Relaxed structures: amorphous Si17S66Se17

A learned potential made each cell by melting and quenching, and DFT then relaxed it at 0 K.

A cell of the glass, with its volume free (66 S, 17 Se and 17 Si atoms), relaxed in r2SCAN+rVV10:
100
Lattice="14.1304 0 0 0 14.1304 0 0 0 14.1304" pbc="T T T"
S 13.147 13.019 0.022
S 5.104 1.274 0.084
S 9.312 7.653 0.097
S 8.115 2.021 0.244
Si 12.972 5.327 0.166
Si 8.553 9.623 0.446
S 9.528 12.722 0.432
S 0.3 0.281 0.552
S 3.386 2.054 0.882
S 0.689 5.424 1.24
S 11.249 5.185 1.38
Si 6.072 10.2 1.559
Si 10.595 7.212 1.758
S 8.028 4.814 1.921
S 1.701 10.402 1.872
S 4.939 11.961 1.87
S 6.414 6.042 2.123
S 12.031 8.758 2.101
Se 13.465 1.687 2.187
S 8.029 10.168 2.432
S 4.78 8.783 2.477
Se 2.821 0.761 2.589
S 4.798 5.022 2.814
Si 3.598 10.533 2.769
S 11.789 0.657 2.961
S 7.461 0.089 3.11
Se 0.482 11.94 3.077
Se 10.835 11.851 3.568
Se 6.845 2.166 3.704
S 9.694 7.131 3.694
Si 11.307 8.48 4.094
S 3.188 1.999 4.387
Se 12.463 13.32 4.583
S 4.909 5.178 4.922
S 3.379 10.711 4.877
S 7.32 13.273 4.878
Si 5.146 1.49 5.099
S 10.204 3.59 5.054
S 10.554 10.278 5.062
Si 1.487 11.655 5.1
S 12.888 7.553 5.188
S 5.29 13.494 5.32
S 2.973 5.407 5.512
S 10.112 1.731 5.737
S 2.477 7.41 5.669
S 12.024 4.284 5.942
S 1.783 13.443 6.292
Se 0.224 10.511 6.607
Se 11.828 6.314 6.703
S 5.213 2.644 6.936
S 8.769 1.666 7.424
Se 8.855 8.375 7.43
S 2.965 8.023 7.562
S 7.825 10.358 7.59
S 8.824 13.812 7.795
Si 1.324 12.063 7.859
S 5.394 1.246 8.444
S 9.142 4.956 8.403
Se 0.144 3.765 8.473
S 10.593 9.291 8.475
S 1.423 7.406 8.819
S 2.288 3.997 8.864
S 3.077 11.378 8.931
S 5.445 5.423 9.131
Se 3.357 0.842 9.16
S 0.168 8.896 9.439
S 0.214 12.744 9.54
Se 10.15 13.297 9.471
Si 7.461 5.164 9.684
S 13.278 5.294 9.734
Se 7.571 10.548 9.717
S 11.265 2.501 10.096
Si 9.702 3.912 10.222
S 2.849 2.665 10.311
Se 9.832 9.795 10.432
Si 1.716 11.566 10.548
S 7.746 3.335 10.796
Si 5.638 6.674 10.894
S 7.716 6.958 10.85
S 4.239 8.267 10.873
Si 12.209 4.123 11.159
S 0.922 9.679 11.215
Se 8.619 13.742 11.266
S 10.527 5.322 11.619
S 1.816 5.718 11.913
S 4.426 12.723 12.243
Se 12.189 13.608 12.186
S 4.665 0.621 12.308
Si 3.434 6.989 12.398
S 2.404 12.298 12.461
S 5.117 5.76 12.752
Se 13.289 3.424 13.023
Si 10.092 14.04 12.97
S 13.136 7.166 13.209
Si 1.048 6.65 13.657
S 6.631 9.792 13.658
S 10.073 10.878 13.762
S 10.183 1.774 14.016
S 2.579 8.066 14.024
S 7.838 3.995 14.121

A cell of the glass, with its volume free (66 S, 17 Se and 17 Si atoms), relaxed in r2SCAN+rVV10:
100
Lattice="14.1988 0 0 0 14.1988 0 0 0 14.1988" pbc="T T T"
S 1.284 7.22 0.074
S 10.626 10.197 0.247
Se 0.945 3.8 0.286
S 7.07 10.497 0.405
S 9.461 13.206 0.427
S 11.393 1.711 0.789
S 2.218 5.549 0.831
Si 11.236 12.152 0.906
S 6.764 1.446 1.281
S 2.973 0.499 1.404
Si 2.681 12.555 1.416
Se 10.864 3.784 1.533
Se 0.898 8.694 1.634
Se 8.158 5.785 2.031
Si 13.608 13.172 1.958
S 14.085 1.059 2.304
S 10.05 6.745 2.405
S 12.986 8.53 2.436
Se 4.266 9.683 2.382
S 4.463 11.893 2.361
S 6.589 7.356 2.514
S 1.032 11.973 2.644
S 8.03 0.834 2.803
S 11.852 12.428 2.924
S 1.815 0.976 3.038
S 5.095 6.134 3.141
Se 10.456 3.079 3.711
S 8.293 2.572 3.828
Se 0.846 5.671 3.926
S 2.946 9.262 4.122
S 8.913 11.694 4.154
S 7.267 10.519 4.388
S 13.541 3.98 4.487
Se 10.682 6.35 4.54
Si 13.149 8.557 4.564
S 4.966 6.3 5.183
S 11.123 8.411 5.211
S 13.969 10.401 5.336
S 0.398 7.184 5.4
S 7.853 8.911 5.536
S 8.854 13.222 5.564
S 6.695 5.454 5.947
S 3.929 9.624 5.853
S 12.789 4.396 6.266
S 12.443 13.465 6.266
S 3.369 11.556 6.431
S 5.457 1.921 6.631
S 5.059 12.662 6.591
Si 12.893 11.45 6.843
Si 10.487 12.878 6.917
S 9.015 2.896 7.015
Si 6.054 3.891 7.246
S 7.017 9.011 7.393
S 10.916 10.835 7.377
S 14.029 3.323 7.626
Se 10.624 1.829 7.97
S 4.3 4.404 8.325
Se 7.758 10.879 8.324
S 2.341 1.283 8.437
Si 4.236 2.254 8.364
S 13.045 7.809 8.374
S 7.798 3.746 8.514
S 1.233 10.009 8.456
S 0.036 11.7 8.514
Se 5.82 12.14 8.621
S 9.872 14.014 8.631
S 0.573 4.539 9.023
S 10.173 6.124 9.385
S 0.413 8.571 9.587
Si 11.815 7.297 10.017
Se 5.113 1.486 10.337
Si 2.998 0.698 10.401
S 2.881 12.76 10.357
S 13.372 4.309 10.593
S 7.26 7.888 10.557
Si 9.284 7.36 10.916
S 10.773 8.885 11.011
S 9.661 2.28 11.278
S 6.43 4.512 11.254
S 2.821 4.771 11.469
S 11.378 1.216 11.635
Se 13.13 6.252 11.596
S 4.876 10.291 11.738
S 8.306 11.521 11.817
S 1.713 1.323 12.015
Si 7.005 6.391 12.076
Si 3.782 12.091 12.185
Se 8.024 1.297 12.295
Si 4.711 4.734 12.475
Si 2.44 3.174 12.826
S 9.015 6.349 12.787
Si 6.403 11.35 12.759
S 5.369 13.238 13.015
Se 12.491 2.325 13.178
Se 5.255 6.711 13.486
Se 2.068 11.661 13.608
S 4.37 3.043 13.724
Si 8.905 11.305 13.873
S 7.725 2.597 14.138
S 12.992 12.866 14.128

A cell of the glass, with its volume free (66 S, 17 Se and 17 Si atoms), relaxed in r2SCAN+rVV10:
100
Lattice="14.1151 0 0 0 14.1151 0 0 0 14.1151" pbc="T T T"
S 1.483 3.887 0.319
Si 3.146 11.983 0.298
S 7.847 8.14 0.577
S 9.998 3.788 0.986
S 5.114 12.016 1.122
S 3.338 3.752 1.159
S 8.667 9.917 1.163
S 7.911 3.607 1.303
S 0.938 7.386 1.438
Se 11.634 13.344 1.44
Si 1.242 9.492 1.6
Se 9.719 0.617 1.709
Se 5.851 7.981 1.711
S 13.432 10.405 1.687
S 2.173 13.125 1.811
S 8.024 13.364 1.884
S 11.174 7.621 2.168
Si 4.136 13.077 2.705
Si 9.677 8.986 2.829
S 12.794 2.123 3.047
Se 7.387 4.898 2.962
Si 12.44 9.103 3.084
S 4.853 0.917 3.219
Si 12.382 0.04 3.429
S 6.516 9.047 3.507
Se 2.324 10.08 3.525
Si 1.075 7.159 3.559
S 7.992 12.381 3.669
S 0.769 5.08 3.857
S 10.919 10.318 3.957
Se 3.159 7.938 4.091
S 8.204 8.043 4.119
S 4.19 4.967 4.222
Se 0.057 13.095 4.34
S 13.656 8.245 4.615
S 4.394 12.169 4.623
Se 7.323 3.465 4.926
S 12.703 2.777 4.993
Si 5.37 14.016 5.032
S 10.984 13.943 5.058
Si 2.323 4.608 5.212
Se 10.638 5.602 5.193
Se 10.571 3.264 5.315
Se 7.615 13.811 5.324
Se 2.064 2.383 5.597
Si 5.359 4.19 5.836
Si 12.712 13.262 6.076
Si 3.979 2.52 6.831
S 7.204 10.394 6.946
S 4.827 0.576 7.008
S 2.127 5.829 6.959
S 12.525 11.422 7.126
S 10.985 6.118 7.315
Se 8.629 8.716 7.349
S 5.662 5.632 7.391
S 3.789 9.16 7.534
S 1.863 12.115 7.623
S 13.523 0.337 7.67
S 12.987 5.863 7.667
S 13.324 3.893 8.135
S 8.526 1.573 8.227
Si 3.74 5.246 8.258
Si 5.65 9.871 8.322
Si 13.962 12.471 8.317
Si 3.05 10.766 8.748
S 3.53 3.199 8.838
S 13.647 8.966 9.03
S 9.855 2.76 9.14
S 6.671 2.253 9.192
S 8.804 4.549 9.242
S 4.933 11.692 9.183
S 8.439 8.877 9.534
S 6.423 8.393 9.696
Se 11.567 8.501 9.753
S 3.427 6.67 9.859
S 12.758 3.592 10.086
S 13.739 12.323 10.401
S 7.376 3.63 10.46
S 2.293 9.978 10.589
Si 0.194 10.279 10.563
S 0.134 4.299 11.286
S 11.54 9.833 11.529
S 3.148 5.708 11.626
S 6.615 13.478 11.64
Se 13.782 6.422 11.688
S 9.145 0.781 11.985
S 7.816 11.944 12.072
S 1.647 1.506 12.233
S 9.736 13.025 12.334
S 13.398 9.596 12.385
S 3.004 12.706 12.412
S 3.458 0.607 12.547
Se 5.058 5.71 12.833
S 10.516 6.173 12.838
S 7.305 0.793 12.987
S 10.16 4.153 13.111
S 12.452 6.422 13.449
Se 4.821 3.543 13.629
S 2.34 10.029 13.977
S 0.824 1.983 14.052

A cell of the glass, with its volume free (66 S, 17 Se and 17 Si atoms), relaxed in r2SCAN+rVV10:
100
Lattice="14.385 0 0 0 14.385 0 0 0 14.385" pbc="T T T"
Se 4.146 9.473 0.066
Se 6.43 4.58 0.182
Si 3.016 0.236 0.362
S 4.663 1.547 0.577
Si 9.306 7.915 0.57
S 1.133 1.136 0.792
S 7.072 13.403 1.2
S 0.837 4.48 1.279
S 10.74 6.531 1.339
S 6.709 11.394 1.384
Si 0.568 6.601 1.483
Se 11.391 10.346 1.604
S 12.287 1.092 1.805
Se 3.614 12.92 1.802
Si 5.306 0.021 1.943
S 2.455 7.415 2.085
S 10.738 2.39 2.162
S 10.384 12.173 2.165
S 8.041 8.049 2.289
S 9.126 1.188 2.547
S 13.733 7.466 2.985
Si 9.499 6.704 3.071
S 12.78 0.347 3.648
S 5.469 1.234 3.689
Si 1.257 8.195 3.65
Se 1.695 0.109 3.766
S 8.877 4.783 3.769
S 1.408 10.302 3.925
Se 9.078 11.856 3.987
Se 5.177 9.059 4.316
S 0 1.401 4.368
Se 4.888 5.48 4.42
S 8.894 0.846 4.558
Se 12.532 4.332 4.644
S 10.492 7.34 4.858
S 6.111 7.193 5.043
Si 10.477 5.212 5.135
S 9.923 13.523 5.119
S 5.752 14.21 5.181
S 1.813 7.57 5.606
S 2.179 13.269 5.578
Si 2.227 9.663 5.801
S 4.311 10.08 6.093
S 3.813 4.976 6.304
Si 3.919 14.285 6.289
Si 12.106 3.444 6.694
Se 2.955 1.884 6.799
S 11.724 1.361 7.098
S 4.631 3.326 7.148
S 10.184 4.35 7.057
S 1.158 10.575 7.422
S 13.571 0.767 7.853
Se 14.005 3.978 7.856
S 4.762 13.253 7.978
S 13.595 7.556 8.145
S 10.368 7.712 8.4
S 12.048 8.862 8.524
Se 5.002 7.798 8.8
S 2.655 10.816 8.842
S 3.072 12.781 9.082
S 13.89 2.21 9.227
S 5.021 5.749 9.548
S 8.853 1.49 9.688
S 3.003 5.261 9.756
Se 7.792 11.607 9.796
S 10.432 0.171 9.945
S 14.259 6.803 9.932
S 9.762 7.229 10.32
S 7.537 9.563 10.5
Se 1.575 7.974 10.605
Se 5.36 9.18 10.686
S 11.532 4.317 10.757
S 7.604 4.332 11.07
S 11.303 6.286 11.272
S 11.719 11.993 11.369
Si 8.762 2.599 11.514
S 0.4 9.707 11.494
Si 10.013 13.277 11.607
Si 3.067 4.471 11.746
S 4.459 2.853 11.775
S 8.008 12.647 11.764
S 13.624 0.597 12.099
S 1.032 3.831 12.093
S 1.911 10.859 12.126
Se 10.786 3.06 12.441
Si 6.372 3.451 12.582
S 2.565 13.916 12.797
Si 12.42 13.368 12.854
S 7.471 1.655 12.951
S 8.343 7.247 13.16
S 3.246 5.842 13.342
S 10.52 14.076 13.54
Si 0.584 14.244 13.546
Si 1.214 5.222 13.693
Se 6.273 6.762 13.703
S 0.004 6.983 13.841
S 5.915 10.701 13.979
S 10.171 9.701 14.221
S 2.235 10.564 14.153
S 13.8 12.586 14.268

A cell of the glass, with its volume free (66 S, 17 Se and 17 Si atoms), relaxed in r2SCAN+rVV10:
100
Lattice="14.2161 0 0 0 14.2161 0 0 0 14.2161" pbc="T T T"
Se 0.115 14.211 0.303
S 13.417 10.576 0.554
S 8.331 0.427 0.781
S 5.304 13.093 0.947
S 1.651 5.305 1.03
S 11.339 2.039 1.332
S 3.001 1.796 1.423
Se 9.052 7.901 1.691
S 12.552 7.409 1.775
S 0.672 11.426 1.793
Si 12.77 0.536 1.877
S 6.117 5.757 1.902
Si 1.402 0.554 2.116
Si 9.968 0.621 2.139
Si 6.896 13.857 2.141
Si 4.185 0.207 2.211
Si 13.092 9.379 2.276
Se 11.348 13.046 2.355
Si 7.897 6.375 2.897
Se 4.702 9.598 2.892
Si 10.898 7.907 3.036
S 0.836 9.715 3.049
Se 1.705 4.526 3.105
S 8.997 4.558 3.135
S 2.616 13.346 3.162
S 5.791 1.047 3.318
S 14.084 1.182 3.445
S 12.647 4.468 3.362
S 7.773 12.33 3.385
S 3.656 7.704 3.454
S 11.46 9.892 3.565
Si 5.336 6.439 3.778
S 9.203 1.266 4.027
S 0.025 5.553 4.063
S 7.08 7.294 4.644
S 4.438 10.957 4.575
S 4.778 4.722 4.928
Si 10.089 4.977 4.899
Si 8.52 13.647 4.879
S 11.743 3.63 5.016
S 10.74 7.025 4.977
S 5.809 10.485 6.068
S 9.96 12.643 6.095
S 1.807 7.877 6.169
S 7.21 0.112 6.423
S 8.741 4.54 6.507
Se 1.671 12.938 6.604
S 4.344 5.709 6.712
S 2.344 5.912 6.761
Se 13.65 10.072 7.14
S 3.66 13.585 7.297
S 14.092 1.578 7.385
Si 8.977 13.895 7.528
S 13.324 6.238 7.642
Si 0.286 8.015 7.664
Se 4.499 10.291 7.813
S 10.159 1.39 8.035
Se 14.115 13.595 7.963
S 9.962 4.967 8.113
S 9.971 7.029 8.239
S 11.681 10.152 8.233
S 4.505 12.331 8.676
S 13.152 2.525 8.887
S 8.096 9.445 9.196
S 8.613 13.147 9.483
Si 14.154 6.069 9.619
S 1.008 7.909 9.675
S 1.372 4.499 9.923
Si 8.697 7.513 9.874
Si 9.704 0.703 10.004
S 11.876 9.349 10.083
S 7.123 6.112 10.249
S 0.196 2.904 10.473
S 1.548 11.321 10.541
S 12.369 5.836 10.768
S 11.603 0.372 10.94
S 4.08 2.492 10.982
Se 1.493 13.635 11.005
Se 7.373 10.398 11.097
Se 8.214 1.904 11.209
S 3.177 10.616 11.407
S 12.487 10.616 11.551
Se 4.831 0.575 11.7
S 3.464 6.702 11.695
S 9.59 7.529 11.809
S 5.842 9.04 11.814
Si 7.792 6.469 12.24
Se 9.699 3.483 12.257
Se 10.554 11.548 12.268
S 2.937 13.889 12.56
S 3.625 3.539 12.733
S 12.849 6.337 12.713
S 11.126 13.608 12.705
S 4.588 5.328 12.777
S 2.06 7.657 12.839
S 6.533 7.84 13.356
Se 2.782 9.668 13.423
Se 8.109 4.597 13.547
S 12.877 4.658 13.869
S 0.617 4.019 14.018

A cell of the glass, with its volume free (66 S, 17 Se and 17 Si atoms), relaxed in r2SCAN+rVV10:
100
Lattice="14.1821 0 0 0 14.1821 0 0 0 14.1821" pbc="T T T"
S 3.637 3.369 0.069
Se 11.634 2.165 0.628
S 13.053 13.299 0.722
S 8.422 6.022 0.769
S 12.329 11.367 0.86
S 0.866 4.558 1.202
Si 9.987 4.638 1.272
Se 1.012 13.382 1.278
S 6.764 11.274 1.372
Si 2.947 4.597 1.672
S 0.049 8.166 1.66
S 10.004 1.453 1.894
S 3.498 6.654 1.929
S 11.741 5.656 2.014
S 5.201 13.836 1.958
Se 1.336 9.913 2.333
S 8.346 7.13 2.508
S 5.347 10.487 2.506
Se 7.228 13.165 2.538
S 9.255 3.224 2.727
S 11.055 9.19 2.915
Se 3.94 12.328 2.881
Si 12.143 11.042 2.963
S 3.756 3.859 3.51
S 12.508 4.38 3.46
Si 3.921 5.958 3.899
S 7.554 5.959 3.979
Se 0.01 10.934 3.993
S 11.038 12.542 4.029
S 8.297 10.262 4.57
Se 5.761 6.974 4.762
Si 11.607 8.388 4.827
S 13.567 7.571 4.875
Si 12.444 5.756 5.083
S 10.503 6.627 5.308
S 2.56 6.613 5.442
Si 10.026 11.217 5.384
S 6.934 2.867 5.855
S 5.711 12.569 6.003
S 8.756 2.108 6.136
S 3.024 10.292 6.201
Si 7.368 11.258 6.219
S 11.436 9.895 6.308
Se 13.62 2.507 6.368
Se 3.299 2.423 6.508
Se 13.532 4.793 6.837
S 9.064 12.357 6.909
S 3.638 5.845 7.089
Si 4.77 11.065 7.2
Se 6.859 4.564 7.458
S 6.458 9.801 7.486
S 11.957 1.633 7.552
S 0.801 12.801 7.649
S 3.524 0.655 7.755
Si 2.082 11.106 7.926
Se 2.607 4.178 8.008
S 8.654 1.896 8.236
S 8.679 3.907 8.523
S 9.502 7.763 8.528
S 11.426 6.711 8.64
S 5.363 0.617 8.656
S 11.777 11.943 8.735
S 0.665 9.853 8.922
S 3.839 11.579 9.049
Si 13.853 11.74 9.115
Si 12.655 1.822 9.552
Se 5.775 7.286 9.726
S 0.585 1.548 9.754
S 9.687 9.216 9.886
S 12.534 7.554 10.048
S 12.519 3.722 10.538
S 3.673 7.01 10.46
S 4.934 0.978 10.628
Si 11.801 12.863 10.659
S 11.281 0.724 10.803
Se 5.675 2.976 11.133
S 13.851 12.484 11.13
Si 0.209 3.006 11.272
S 8.705 6.167 11.419
S 7.808 2.524 11.583
S 1.529 4.608 11.719
Si 6.809 7.075 11.782
Si 9.258 8.191 11.783
S 10.298 11.781 11.767
S 12.075 6.675 11.907
S 2.218 10.29 12.09
Se 3.923 7.464 12.584
S 7.444 8.958 12.611
Se 0.216 9.546 12.666
S 7.709 13.6 12.863
S 0.351 1.969 13.145
S 5.536 5.978 13.062
Se 11.128 8.263 13.117
S 7.758 1.414 13.303
S 9.567 12.841 13.386
Si 1.605 3.618 13.631
S 10.461 3.663 13.621
S 3.067 11.322 13.637
S 2.27 13.213 13.645
S 0.77 7.829 14.01
